Relaxed structures from a DFT study of the etch step (*O)Si(OH)3 + H2O(g) → *OH + Si(OH)4(g) (H2O breaking the last Si-O back bond; once the site has reacted with 1 H2O) on amorphous SiO2 with 4.1 OH per nm²

They can include metastable forms and reference structures, such as a clean host or a free molecule. Learned potentials proposed many of the starting structures, and made any amorphous part.

A slab (H16O62Si29), relaxed in r2SCAN+rVV10 with the first 34 atoms held:
107
Lattice="12.0481 0 0 -0.1842 12.0409 0 0 0 25" pbc="T T F"
H 6.495 8.504 6
H 1.397 2.37 6.221
H 5.891 4.253 6.189
H 11.44 11.547 6.235
O 0.269 11.591 6.618
O 0.771 2.226 6.933
O 8.161 3.645 7.092
H 10.633 4.226 7.212
Si 6.606 3.958 7.436
Si 6.571 8.685 7.449
Si 0.771 0.764 7.654
O 7.192 10.182 7.744
H 2.94 4.14 7.884
Si 9.444 3.98 8.027
O 5.941 2.668 8.148
O 7.549 7.546 8.092
O 5.076 8.57 8.086
O 2.237 0.405 8.21
O 6.488 5.182 8.481
O 9.145 0.083 8.704
O 11.695 0.874 8.784
O 9.067 5.368 8.81
O 3.884 10.753 8.875
O 9.703 2.679 8.951
Si 7.654 6.183 8.968
Si 7.948 10.878 9.001
Si 3.326 0.06 9.347
Si 10.2 1.178 9.301
Si 4.285 9.267 9.312
O 8.806 9.659 9.647
O 2.968 8.441 9.835
O 6.863 11.426 10.101
O 5.329 9.28 10.562
O 2.308 11.819 10.685
Si 3.015 4.299 9.336
O 3.014 5.894 9.486
O 4.473 1.165 9.661
Si 5.368 2.516 9.672
O 4.388 3.749 9.989
O 1.813 3.595 10.169
O 7.257 6.419 10.517
Si 2.835 7.028 10.592
O 6.522 2.628 10.829
O 10.35 1.083 10.899
Si 9.186 9.432 11.217
O 1.399 6.797 11.303
O 11.714 3.278 11.53
O 10.693 9.885 11.513
O 4.12 7.048 11.609
Si 1.278 3.317 11.675
O 8.95 7.911 11.663
Si 7.12 11.493 11.703
O 9.054 3.179 11.769
Si 10.456 2.352 11.907
Si 7.606 7.065 11.95
Si 4.943 8.432 11.916
O 7.984 0.865 12.023
Si 7.624 2.436 12.009
Si 1.979 0.274 12.132
O 8.186 10.354 12.103
O 1.906 1.907 12.22
O 0.311 11.737 12.31
O 6.385 8.021 12.502
O 1.638 4.577 12.66
O 5.871 11.375 12.727
Si 1.142 6.136 12.777
Si 11.48 10.477 12.788
O 3.976 9.301 12.861
O 7.744 5.978 13.128
O 0.376 9.287 13.326
O 2.712 11.627 13.284
O 10.748 1.788 13.389
O 11.68 6.24 13.354
O 7.203 2.752 13.547
O 2.017 7.128 13.739
H 4.992 5.79 13.785
O 10.448 11.131 13.882
Si 3.361 10.306 13.976
O 9.888 7.958 14.348
Si 10.372 0.609 14.417
Si 1.247 8.416 14.4
Si 5.944 11.345 14.379
H 7.986 10.416 14.483
O 5.491 5.778 14.605
Si 7.062 6.155 14.625
Si 11.031 6.893 14.738
O 8.809 0.818 14.752
H 9.009 7.903 14.782
Si 7.514 1.808 14.86
O 2.341 9.477 14.93
O 7.102 10.308 14.855
O 4.558 10.77 14.938
O 6.271 0.789 14.976
H 6.962 8.467 14.969
O 7.399 7.637 15.215
O 0.204 7.756 15.442
O 11.294 0.856 15.741
O 7.888 5.253 15.676
O 10.522 5.72 15.724
H 7.645 4.312 15.843
H 9.544 5.576 15.751
H 11.575 0.091 16.247
O 7.673 2.733 16.166
H 8.608 2.819 16.536
H 10.501 3.959 16.597
H 10.728 2.422 16.657
O 10.126 3.13 16.935

A slab (H16O62Si29), relaxed in r2SCAN+rVV10 with the first 34 atoms held:
107
Lattice="12.0481 0 0 -0.1842 12.0409 0 0 0 25" pbc="T T F"
H 6.495 8.504 6
H 1.397 2.37 6.221
H 5.891 4.253 6.189
H 11.44 11.547 6.235
O 0.269 11.591 6.618
O 0.771 2.226 6.933
O 8.161 3.645 7.092
H 10.633 4.226 7.212
Si 6.606 3.958 7.436
Si 6.571 8.685 7.449
Si 0.771 0.764 7.654
O 7.192 10.182 7.744
H 2.94 4.14 7.884
Si 9.444 3.98 8.027
O 5.941 2.668 8.148
O 7.549 7.546 8.092
O 5.076 8.57 8.086
O 2.237 0.405 8.21
O 6.488 5.182 8.481
O 9.145 0.083 8.704
O 11.695 0.874 8.784
O 9.067 5.368 8.81
O 3.884 10.753 8.875
O 9.703 2.679 8.951
Si 7.654 6.183 8.968
Si 7.948 10.878 9.001
Si 3.326 0.06 9.347
Si 10.2 1.178 9.301
Si 4.285 9.267 9.312
O 8.806 9.659 9.647
O 2.968 8.441 9.835
O 6.863 11.426 10.101
O 5.329 9.28 10.562
O 2.308 11.819 10.685
Si 3.018 4.307 9.331
O 3.028 5.902 9.45
O 4.471 1.166 9.66
Si 5.363 2.516 9.669
O 4.386 3.751 9.989
O 1.816 3.622 10.179
O 7.272 6.434 10.516
Si 2.85 7.019 10.574
O 6.506 2.623 10.839
O 10.323 1.078 10.9
Si 9.2 9.445 11.217
O 1.412 6.761 11.275
O 11.707 3.266 11.505
O 10.689 9.935 11.529
O 4.137 7.03 11.577
Si 1.269 3.318 11.674
O 8.972 7.925 11.68
Si 7.111 11.475 11.701
O 9.03 3.174 11.759
Si 10.441 2.353 11.901
Si 4.952 8.407 11.911
Si 7.609 2.433 12.015
Si 7.627 7.07 11.953
Si 1.991 0.276 12.14
O 7.934 0.856 12.079
O 8.189 10.354 12.099
O 1.918 1.916 12.223
O 0.32 11.763 12.348
O 6.397 8.007 12.511
O 1.607 4.567 12.692
O 5.857 11.292 12.705
Si 1.14 6.147 12.761
O 3.961 9.269 12.844
Si 11.443 10.536 12.83
O 7.81 5.952 13.093
O 11.676 6.257 13.335
O 2.751 11.628 13.273
O 10.713 1.823 13.384
O 0.302 9.317 13.372
O 7.176 2.774 13.56
O 1.993 7.166 13.708
O 10.391 11.203 13.89
Si 3.367 10.284 13.96
H 5.462 4.679 14.068
Si 5.966 11.239 14.35
Si 1.22 8.441 14.396
H 8.018 10.321 14.44
Si 10.396 0.681 14.489
O 9.82 7.768 14.472
O 5.673 5.427 14.631
Si 7.2 5.963 14.618
O 8.822 0.924 14.847
Si 7.455 1.778 14.838
Si 11.087 6.824 14.78
O 7.14 10.231 14.832
O 6.271 0.699 14.916
O 2.328 9.487 14.913
O 4.582 10.685 14.931
H 9.023 7.754 15.03
H 6.873 8.229 14.958
H 0.992 3.446 15.081
O 7.278 7.429 15.318
O 8.216 5.088 15.536
O 0.219 7.749 15.455
O 11.358 0.863 15.748
O 0.408 3.312 15.832
H 9.837 5.303 15.762
O 10.787 5.576 15.764
H 11.757 1.76 15.865
H 11.88 4.101 15.851
H 7.867 4.26 15.925
O 7.35 2.734 16.158
H 7.282 2.304 17.014

A slab (H16O62Si29), relaxed in r2SCAN+rVV10 with the first 34 atoms held:
107
Lattice="12.0481 0 0 -0.1842 12.0409 0 0 0 25" pbc="T T F"
H 6.495 8.504 6
H 1.397 2.37 6.221
H 5.891 4.253 6.189
H 11.44 11.547 6.235
O 0.269 11.591 6.618
O 0.771 2.226 6.933
O 8.161 3.645 7.092
H 10.633 4.226 7.212
Si 6.606 3.958 7.436
Si 6.571 8.685 7.449
Si 0.771 0.764 7.654
O 7.192 10.182 7.744
H 2.94 4.14 7.884
Si 9.444 3.98 8.027
O 5.941 2.668 8.148
O 7.549 7.546 8.092
O 5.076 8.57 8.086
O 2.237 0.405 8.21
O 6.488 5.182 8.481
O 9.145 0.083 8.704
O 11.695 0.874 8.784
O 9.067 5.368 8.81
O 3.884 10.753 8.875
O 9.703 2.679 8.951
Si 7.654 6.183 8.968
Si 7.948 10.878 9.001
Si 3.326 0.06 9.347
Si 10.2 1.178 9.301
Si 4.285 9.267 9.312
O 8.806 9.659 9.647
O 2.968 8.441 9.835
O 6.863 11.426 10.101
O 5.329 9.28 10.562
O 2.308 11.819 10.685
Si 3.014 4.303 9.334
O 3.014 5.896 9.471
O 4.466 1.174 9.659
Si 5.37 2.513 9.667
O 4.403 3.766 9.988
O 1.831 3.598 10.183
O 7.271 6.412 10.525
Si 2.84 7.027 10.584
O 6.519 2.631 10.827
O 10.344 1.08 10.899
Si 9.192 9.435 11.218
O 1.401 6.796 11.288
O 11.718 3.266 11.512
O 10.687 9.916 11.531
O 4.134 7.031 11.58
Si 1.281 3.316 11.687
O 8.965 7.911 11.67
Si 7.117 11.478 11.701
O 9.052 3.171 11.783
Si 10.462 2.346 11.91
Si 4.948 8.414 11.914
O 7.977 0.853 12.02
Si 7.629 2.42 12.003
H 4.712 4.284 12.033
Si 7.616 7.067 11.961
Si 1.991 0.277 12.14
O 8.183 10.344 12.102
O 1.914 1.909 12.224
O 0.322 11.75 12.339
O 6.398 8.03 12.496
O 1.597 4.587 12.669
O 5.867 11.341 12.716
Si 1.143 6.152 12.766
O 3.957 9.28 12.838
Si 11.45 10.523 12.821
O 4.577 4.078 12.967
H 5.254 3.421 13.182
O 7.763 5.994 13.151
O 2.749 11.632 13.275
O 10.752 1.809 13.396
O 11.676 6.262 13.352
O 0.32 9.312 13.367
O 7.127 2.746 13.518
O 2.001 7.162 13.719
O 10.402 11.191 13.888
H 5.105 5.278 14.031
Si 3.379 10.297 13.96
O 9.864 7.913 14.422
Si 1.246 8.448 14.395
Si 5.959 11.308 14.367
Si 10.33 0.67 14.457
H 8.02 10.417 14.453
O 8.756 0.884 14.745
O 5.529 5.874 14.691
Si 7.098 6.155 14.663
Si 11.069 6.92 14.738
O 7.145 10.305 14.846
O 6.227 0.758 14.943
Si 7.43 1.831 14.88
H 8.987 7.864 14.874
O 2.342 9.498 14.919
O 4.588 10.702 14.929
H 6.996 8.455 15.035
O 7.439 7.628 15.286
O 0.23 7.769 15.458
O 7.927 5.155 15.642
H 8.885 5.32 15.747
O 10.561 5.729 15.739
O 11.245 0.948 15.76
H 7.575 3.684 16.096
H 11.203 5.115 16.103
O 7.446 2.709 16.198
H 11.118 0.417 16.547

A slab (H16O62Si29), relaxed in r2SCAN+rVV10 with the first 34 atoms held:
107
Lattice="12.0481 0 0 -0.1842 12.0409 0 0 0 25" pbc="T T F"
H 6.495 8.504 6
H 1.397 2.37 6.221
H 5.891 4.253 6.189
H 11.44 11.547 6.235
O 0.269 11.591 6.618
O 0.771 2.226 6.933
O 8.161 3.645 7.092
H 10.633 4.226 7.212
Si 6.606 3.958 7.436
Si 6.571 8.685 7.449
Si 0.771 0.764 7.654
O 7.192 10.182 7.744
H 2.94 4.14 7.884
Si 9.444 3.98 8.027
O 5.941 2.668 8.148
O 7.549 7.546 8.092
O 5.076 8.57 8.086
O 2.237 0.405 8.21
O 6.488 5.182 8.481
O 9.145 0.083 8.704
O 11.695 0.874 8.784
O 9.067 5.368 8.81
O 3.884 10.753 8.875
O 9.703 2.679 8.951
Si 7.654 6.183 8.968
Si 7.948 10.878 9.001
Si 3.326 0.06 9.347
Si 10.2 1.178 9.301
Si 4.285 9.267 9.312
O 8.806 9.659 9.647
O 2.968 8.441 9.835
O 6.863 11.426 10.101
O 5.329 9.28 10.562
O 2.308 11.819 10.685
Si 3.011 4.299 9.337
O 3.008 5.894 9.492
O 4.472 1.166 9.66
Si 5.365 2.517 9.67
O 4.383 3.75 9.987
O 1.807 3.598 10.168
O 7.261 6.416 10.52
Si 2.831 7.03 10.595
O 6.521 2.637 10.822
O 10.354 1.082 10.897
Si 9.191 9.44 11.219
O 1.394 6.801 11.311
O 11.715 3.277 11.54
O 10.695 9.89 11.522
O 4.113 7.053 11.616
Si 1.278 3.314 11.676
O 8.954 7.916 11.666
Si 7.124 11.497 11.704
O 9.056 3.186 11.754
Si 10.453 2.347 11.91
Si 7.61 7.072 11.947
Si 4.942 8.436 11.917
O 7.986 0.872 12.007
Si 7.628 2.442 11.995
Si 1.982 0.275 12.133
O 8.184 10.354 12.1
O 1.914 1.909 12.22
O 0.317 11.739 12.312
O 6.384 8.02 12.501
O 1.644 4.576 12.663
O 5.881 11.386 12.739
Si 1.148 6.133 12.782
Si 11.477 10.49 12.802
O 3.982 9.308 12.864
O 7.746 5.998 13.144
O 0.373 9.288 13.33
O 2.723 11.633 13.282
O 10.721 1.791 13.392
O 11.684 6.207 13.381
O 7.203 2.759 13.531
O 2.013 7.132 13.743
H 4.96 5.846 13.798
O 10.449 11.145 13.885
Si 3.37 10.316 13.978
O 9.899 7.967 14.355
Si 1.253 8.431 14.402
Si 5.949 11.365 14.392
Si 10.378 0.613 14.453
O 5.468 5.836 14.612
Si 7.035 6.209 14.618
O 8.789 0.795 14.737
Si 11.043 6.913 14.733
H 8.017 10.534 14.652
Si 7.525 1.818 14.843
H 9.014 7.915 14.775
O 2.355 9.479 14.93
O 7.103 10.327 14.883
O 4.565 10.777 14.942
O 6.271 0.81 14.989
H 7.008 8.536 14.97
O 7.399 7.679 15.215
O 0.214 7.761 15.447
O 7.771 5.23 15.689
O 10.406 5.804 15.735
O 11.277 0.772 15.774
H 8.717 5.462 15.824
H 7.599 3.719 16.004
H 10.762 4.929 15.965
O 7.768 2.744 16.137
H 11.172 1.621 16.239
H 9.469 3.011 16.663
O 10.416 3.235 16.807
H 10.508 3.336 17.76

A slab (H12O58Si28), relaxed in r2SCAN+rVV10 with the first 34 atoms held:
98
Lattice="12.0481 0 0 -0.1842 12.0409 0 0 0 25" pbc="T T F"
H 6.495 8.504 6
H 1.397 2.37 6.221
H 5.891 4.253 6.189
H 11.44 11.547 6.235
O 0.269 11.591 6.618
O 0.771 2.226 6.933
O 8.161 3.645 7.092
H 10.633 4.226 7.212
Si 6.606 3.958 7.436
Si 6.571 8.685 7.449
Si 0.771 0.764 7.654
O 7.192 10.182 7.744
H 2.94 4.14 7.884
Si 9.444 3.98 8.027
O 5.941 2.668 8.148
O 7.549 7.546 8.092
O 5.076 8.57 8.086
O 2.237 0.405 8.21
O 6.488 5.182 8.481
O 9.145 0.083 8.704
O 11.695 0.874 8.784
O 9.067 5.368 8.81
O 3.884 10.753 8.875
O 9.703 2.679 8.951
Si 7.654 6.183 8.968
Si 7.948 10.878 9.001
Si 3.326 0.06 9.347
Si 10.2 1.178 9.301
Si 4.285 9.267 9.312
O 8.806 9.659 9.647
O 2.968 8.441 9.835
O 6.863 11.426 10.101
O 5.329 9.28 10.562
O 2.308 11.819 10.685
Si 3.017 4.304 9.33
O 3.028 5.897 9.471
O 4.472 1.162 9.658
Si 5.358 2.514 9.66
O 4.384 3.746 9.989
O 1.806 3.6 10.146
O 7.303 6.457 10.51
Si 2.844 7.026 10.583
O 6.54 2.622 10.781
O 10.344 1.12 10.903
Si 9.173 9.48 11.226
O 1.394 6.785 11.269
O 11.73 3.303 11.534
O 10.648 10.024 11.514
O 4.121 7.048 11.597
Si 1.303 3.327 11.666
O 8.994 7.966 11.739
Si 7.092 11.511 11.709
O 9.041 3.225 11.774
Si 10.462 2.388 11.907
Si 4.98 8.399 11.931
O 7.997 0.873 12.016
Si 7.612 2.433 11.976
Si 7.665 7.06 11.955
Si 1.99 0.291 12.131
O 8.129 10.348 12.111
O 1.946 1.926 12.205
O 0.297 11.826 12.335
O 6.412 7.92 12.532
O 1.692 4.586 12.636
H 8.487 5.108 12.657
Si 1.147 6.128 12.744
O 5.85 11.425 12.736
Si 11.414 10.61 12.81
O 4.04 9.281 12.897
O 8.015 5.875 13.013
O 11.679 6.139 13.333
O 2.718 11.607 13.253
O 10.714 1.876 13.405
O 0.236 9.372 13.358
O 7.13 2.806 13.472
O 1.929 7.194 13.702
O 10.358 11.264 13.881
Si 3.366 10.296 13.973
H 9.104 6.431 14.359
Si 1.139 8.469 14.369
H 7.899 10.316 14.371
Si 5.926 11.392 14.4
Si 10.309 0.737 14.476
O 8.758 1.018 14.82
Si 7.416 1.933 14.841
Si 11.293 6.459 14.925
O 2.283 9.492 14.882
O 7.105 10.417 14.903
O 4.527 10.817 14.949
O 6.214 0.863 14.958
O 9.718 6.732 15.049
O 0.094 7.789 15.399
O 11.269 0.987 15.75
O 11.839 5.265 15.87
H 11.333 4.456 15.96
O 7.526 2.948 16.084
H 7.009 3.755 16.075
H 11.36 0.312 16.423

A slab (H12O58Si28), relaxed in r2SCAN+rVV10 with the first 34 atoms held:
98
Lattice="12.0481 0 0 -0.1842 12.0409 0 0 0 25" pbc="T T F"
H 6.495 8.504 6
H 1.397 2.37 6.221
H 5.891 4.253 6.189
H 11.44 11.547 6.235
O 0.269 11.591 6.618
O 0.771 2.226 6.933
O 8.161 3.645 7.092
H 10.633 4.226 7.212
Si 6.606 3.958 7.436
Si 6.571 8.685 7.449
Si 0.771 0.764 7.654
O 7.192 10.182 7.744
H 2.94 4.14 7.884
Si 9.444 3.98 8.027
O 5.941 2.668 8.148
O 7.549 7.546 8.092
O 5.076 8.57 8.086
O 2.237 0.405 8.21
O 6.488 5.182 8.481
O 9.145 0.083 8.704
O 11.695 0.874 8.784
O 9.067 5.368 8.81
O 3.884 10.753 8.875
O 9.703 2.679 8.951
Si 7.654 6.183 8.968
Si 7.948 10.878 9.001
Si 3.326 0.06 9.347
Si 10.2 1.178 9.301
Si 4.285 9.267 9.312
O 8.806 9.659 9.647
O 2.968 8.441 9.835
O 6.863 11.426 10.101
O 5.329 9.28 10.562
O 2.308 11.819 10.685
Si 3.019 4.302 9.332
O 3.035 5.897 9.469
O 4.474 1.161 9.658
Si 5.361 2.512 9.661
O 4.386 3.744 9.99
O 1.808 3.608 10.156
O 7.291 6.449 10.509
Si 2.849 7.025 10.58
O 6.542 2.615 10.785
O 10.34 1.114 10.903
Si 9.173 9.468 11.223
O 1.399 6.789 11.266
O 11.723 3.298 11.528
O 10.65 10.002 11.514
O 4.123 7.048 11.598
Si 1.293 3.328 11.67
O 8.986 7.951 11.722
Si 7.094 11.503 11.709
O 9.042 3.215 11.785
Si 10.462 2.378 11.914
Si 4.977 8.402 11.931
O 7.994 0.865 12.027
Si 7.612 2.426 11.983
Si 7.652 7.056 11.953
Si 1.984 0.289 12.13
O 8.13 10.337 12.11
O 1.937 1.925 12.207
O 0.295 11.815 12.328
O 6.408 7.928 12.533
O 1.668 4.589 12.645
H 8.487 5.127 12.717
Si 1.14 6.137 12.738
O 5.851 11.408 12.735
Si 11.41 10.601 12.809
O 4.031 9.282 12.894
O 7.972 5.883 13.032
O 11.663 6.187 13.297
O 2.713 11.608 13.257
O 10.731 1.855 13.402
O 0.246 9.369 13.359
O 7.127 2.798 13.479
O 1.931 7.186 13.707
O 10.35 11.254 13.871
Si 3.366 10.299 13.972
H 7.865 10.228 14.324
H 8.991 6.676 14.365
Si 1.149 8.468 14.369
Si 5.933 11.378 14.397
Si 10.318 0.726 14.479
O 8.773 1.031 14.837
Si 7.422 1.925 14.847
Si 11.164 6.593 14.823
O 9.671 7.195 14.825
O 2.291 9.487 14.888
O 7.116 10.409 14.9
O 4.53 10.813 14.948
O 6.225 0.847 14.961
O 0.098 7.787 15.399
O 11.334 5.22 15.665
O 11.286 0.936 15.754
O 7.498 2.943 16.094
H 6.92 3.707 16.087
H 11.315 0.261 16.433
H 10.914 5.134 16.522

A slab (H12O58Si28), relaxed in r2SCAN+rVV10 with the first 34 atoms held:
98
Lattice="12.0481 0 0 -0.1842 12.0409 0 0 0 25" pbc="T T F"
H 6.495 8.504 6
H 1.397 2.37 6.221
H 5.891 4.253 6.189
H 11.44 11.547 6.235
O 0.269 11.591 6.618
O 0.771 2.226 6.933
O 8.161 3.645 7.092
H 10.633 4.226 7.212
Si 6.606 3.958 7.436
Si 6.571 8.685 7.449
Si 0.771 0.764 7.654
O 7.192 10.182 7.744
H 2.94 4.14 7.884
Si 9.444 3.98 8.027
O 5.941 2.668 8.148
O 7.549 7.546 8.092
O 5.076 8.57 8.086
O 2.237 0.405 8.21
O 6.488 5.182 8.481
O 9.145 0.083 8.704
O 11.695 0.874 8.784
O 9.067 5.368 8.81
O 3.884 10.753 8.875
O 9.703 2.679 8.951
Si 7.654 6.183 8.968
Si 7.948 10.878 9.001
Si 3.326 0.06 9.347
Si 10.2 1.178 9.301
Si 4.285 9.267 9.312
O 8.806 9.659 9.647
O 2.968 8.441 9.835
O 6.863 11.426 10.101
O 5.329 9.28 10.562
O 2.308 11.819 10.685
Si 3.03 4.303 9.325
O 3.04 5.897 9.459
O 4.471 1.164 9.659
Si 5.361 2.513 9.659
O 4.397 3.752 9.99
O 1.826 3.586 10.134
O 7.298 6.461 10.515
Si 2.843 7.022 10.572
O 6.547 2.621 10.772
O 10.35 1.098 10.903
O 1.388 6.773 11.243
Si 9.162 9.479 11.232
O 11.752 3.292 11.504
O 10.632 10.026 11.536
O 4.111 7.046 11.596
O 9.064 3.2 11.706
Si 1.32 3.319 11.652
Si 7.076 11.515 11.708
O 8.983 7.968 11.765
Si 10.477 2.39 11.882
Si 4.962 8.405 11.928
Si 7.64 2.452 11.951
Si 7.651 7.067 11.964
Si 1.984 0.285 12.131
O 7.962 0.879 12.057
O 8.114 10.351 12.112
O 1.954 1.92 12.206
O 0.289 11.826 12.338
O 6.39 7.932 12.525
O 1.721 4.581 12.615
Si 1.157 6.117 12.719
O 5.817 11.408 12.711
Si 11.385 10.633 12.831
O 4.019 9.279 12.897
O 8.059 5.934 13.052
H 7.487 5.183 13.242
O 11.697 6.089 13.319
O 2.701 11.597 13.259
O 10.73 1.908 13.392
O 7.171 2.911 13.442
O 0.185 9.393 13.415
O 1.913 7.209 13.67
O 10.323 11.316 13.88
Si 3.35 10.289 13.98
H 7.864 10.344 14.311
H 9.222 6.276 14.381
Si 1.113 8.459 14.374
Si 5.901 11.427 14.371
Si 10.28 0.793 14.467
O 8.737 1.122 14.809
Si 7.367 2 14.814
O 6.174 0.921 14.872
Si 11.394 6.324 14.938
O 2.27 9.475 14.885
O 7.117 10.509 14.895
O 4.518 10.829 14.942
O 9.802 6.34 15.16
O 0.079 7.731 15.389
O 11.23 1.05 15.752
H 11.812 4.284 15.793
O 0.081 5.189 15.828
O 7.255 2.969 16.092
H 7.804 3.751 16.171
H 11.156 0.483 16.52

A slab (H12O58Si28), relaxed in r2SCAN+rVV10 with the first 34 atoms held:
98
Lattice="12.0481 0 0 -0.1842 12.0409 0 0 0 25" pbc="T T F"
H 6.495 8.504 6
H 1.397 2.37 6.221
H 5.891 4.253 6.189
H 11.44 11.547 6.236
O 0.269 11.59 6.618
O 0.771 2.226 6.933
O 8.161 3.645 7.092
H 10.634 4.226 7.212
Si 6.606 3.958 7.436
Si 6.571 8.685 7.449
Si 0.771 0.764 7.654
O 7.192 10.182 7.744
H 2.94 4.14 7.884
Si 9.444 3.98 8.027
O 5.941 2.668 8.148
O 7.549 7.546 8.092
O 5.076 8.57 8.086
O 2.237 0.405 8.21
O 6.488 5.182 8.481
O 9.145 0.083 8.704
O 11.695 0.874 8.784
O 9.067 5.368 8.81
O 3.884 10.753 8.875
O 9.703 2.679 8.951
Si 7.654 6.183 8.968
Si 7.948 10.878 9
Si 3.326 0.06 9.346
Si 10.2 1.178 9.301
Si 4.285 9.267 9.312
O 8.806 9.659 9.647
O 2.968 8.441 9.835
O 6.863 11.426 10.101
O 5.329 9.28 10.562
O 2.308 11.819 10.685
Si 3.021 4.305 9.332
O 3.037 5.899 9.468
O 4.473 1.162 9.658
Si 5.362 2.512 9.662
O 4.386 3.744 9.99
O 1.809 3.614 10.159
O 7.286 6.444 10.509
Si 2.849 7.026 10.581
O 6.541 2.618 10.787
O 10.344 1.112 10.902
Si 9.175 9.465 11.223
O 1.399 6.781 11.267
O 11.723 3.3 11.527
O 10.654 9.994 11.519
O 4.121 7.049 11.599
Si 1.293 3.328 11.67
O 8.984 7.946 11.709
Si 7.098 11.502 11.709
O 9.044 3.215 11.781
Si 10.462 2.379 11.91
Si 4.977 8.403 11.931
O 7.996 0.867 12.022
Si 7.613 2.428 11.983
Si 7.649 7.057 11.95
Si 1.986 0.287 12.131
O 8.136 10.339 12.109
O 1.933 1.924 12.208
O 0.299 11.807 12.331
O 6.408 7.932 12.531
O 1.661 4.585 12.657
H 8.496 5.145 12.746
Si 1.14 6.139 12.742
O 5.858 11.407 12.739
Si 11.413 10.594 12.814
O 4.03 9.285 12.891
O 7.96 5.894 13.042
O 11.672 6.173 13.325
O 2.718 11.612 13.259
O 10.733 1.861 13.402
O 0.247 9.361 13.367
O 7.136 2.8 13.482
O 1.94 7.187 13.704
O 10.357 11.257 13.873
Si 3.372 10.302 13.973
H 8.971 6.819 14.356
Si 1.16 8.467 14.374
H 7.895 10.248 14.371
Si 5.941 11.374 14.402
Si 10.316 0.728 14.476
O 9.685 7.361 14.725
O 8.768 1.011 14.827
Si 7.423 1.924 14.85
Si 11.121 6.648 14.823
O 2.299 9.488 14.889
O 7.112 10.393 14.909
O 4.535 10.811 14.949
O 6.23 0.843 14.963
O 0.122 7.774 15.409
O 11.289 0.968 15.744
H 11.684 4.682 15.795
O 10.998 5.351 15.781
H 7.138 3.813 16.012
O 7.495 2.928 16.102
H 11.201 0.41 16.518

A slab (H12O58Si28), relaxed in r2SCAN+rVV10 with the first 34 atoms held:
98
Lattice="12.0481 0 0 -0.1842 12.0409 0 0 0 25" pbc="T T F"
H 6.495 8.504 6
H 1.397 2.37 6.221
H 5.891 4.253 6.189
H 11.44 11.547 6.235
O 0.269 11.591 6.618
O 0.771 2.226 6.933
O 8.161 3.645 7.092
H 10.633 4.226 7.212
Si 6.606 3.958 7.436
Si 6.571 8.685 7.449
Si 0.771 0.764 7.654
O 7.192 10.182 7.744
H 2.94 4.14 7.884
Si 9.444 3.98 8.027
O 5.941 2.668 8.148
O 7.549 7.546 8.092
O 5.076 8.57 8.086
O 2.237 0.405 8.21
O 6.488 5.182 8.481
O 9.145 0.083 8.704
O 11.695 0.874 8.784
O 9.067 5.368 8.81
O 3.884 10.753 8.875
O 9.703 2.679 8.951
Si 7.654 6.183 8.968
Si 7.948 10.878 9.001
Si 3.326 0.06 9.347
Si 10.2 1.178 9.301
Si 4.285 9.267 9.312
O 8.806 9.659 9.647
O 2.968 8.441 9.835
O 6.863 11.426 10.101
O 5.329 9.28 10.562
O 2.308 11.819 10.685
Si 3.024 4.3 9.331
O 3.019 5.894 9.471
O 4.47 1.165 9.661
Si 5.367 2.514 9.665
O 4.392 3.749 9.989
O 1.819 3.597 10.158
O 7.278 6.472 10.503
Si 2.848 7.026 10.58
O 6.542 2.617 10.79
O 10.361 1.092 10.9
Si 9.171 9.462 11.224
O 1.397 6.788 11.277
O 11.735 3.285 11.529
O 10.652 9.994 11.521
O 4.119 7.045 11.598
Si 1.3 3.313 11.666
O 8.988 7.953 11.739
Si 7.098 11.512 11.706
O 9.06 3.182 11.756
Si 10.466 2.365 11.904
Si 4.981 8.399 11.924
O 7.989 0.871 12.031
Si 7.626 2.446 11.983
Si 7.656 7.041 11.962
Si 1.998 0.28 12.136
O 8.138 10.347 12.111
O 1.943 1.915 12.217
O 0.319 11.784 12.352
O 6.411 7.951 12.521
O 1.678 4.575 12.652
Si 1.158 6.123 12.741
O 5.853 11.4 12.734
Si 11.409 10.587 12.817
O 4.021 9.273 12.885
O 7.949 5.834 12.976
O 2.74 11.614 13.263
O 10.751 1.842 13.395
O 11.694 6.136 13.359
O 0.215 9.336 13.388
O 7.128 2.783 13.485
H 8.559 6.059 13.696
O 1.94 7.175 13.718
O 10.358 11.246 13.885
Si 3.384 10.296 13.967
H 7.836 10.21 14.186
Si 1.164 8.464 14.374
Si 5.952 11.36 14.391
Si 10.326 0.727 14.476
O 8.786 1.026 14.849
Si 7.427 1.917 14.845
O 9.687 7.028 14.774
Si 11.238 6.537 14.884
O 2.298 9.491 14.883
O 7.16 10.389 14.851
O 6.25 0.815 14.981
O 4.555 10.782 14.95
O 0.144 7.759 15.435
H 9.284 7.428 15.548
O 11.308 0.954 15.743
O 11.244 5.279 15.894
H 7.08 3.803 15.952
H -0.023 4.741 16.027
O 7.462 2.936 16.095
H 11.204 0.401 16.518
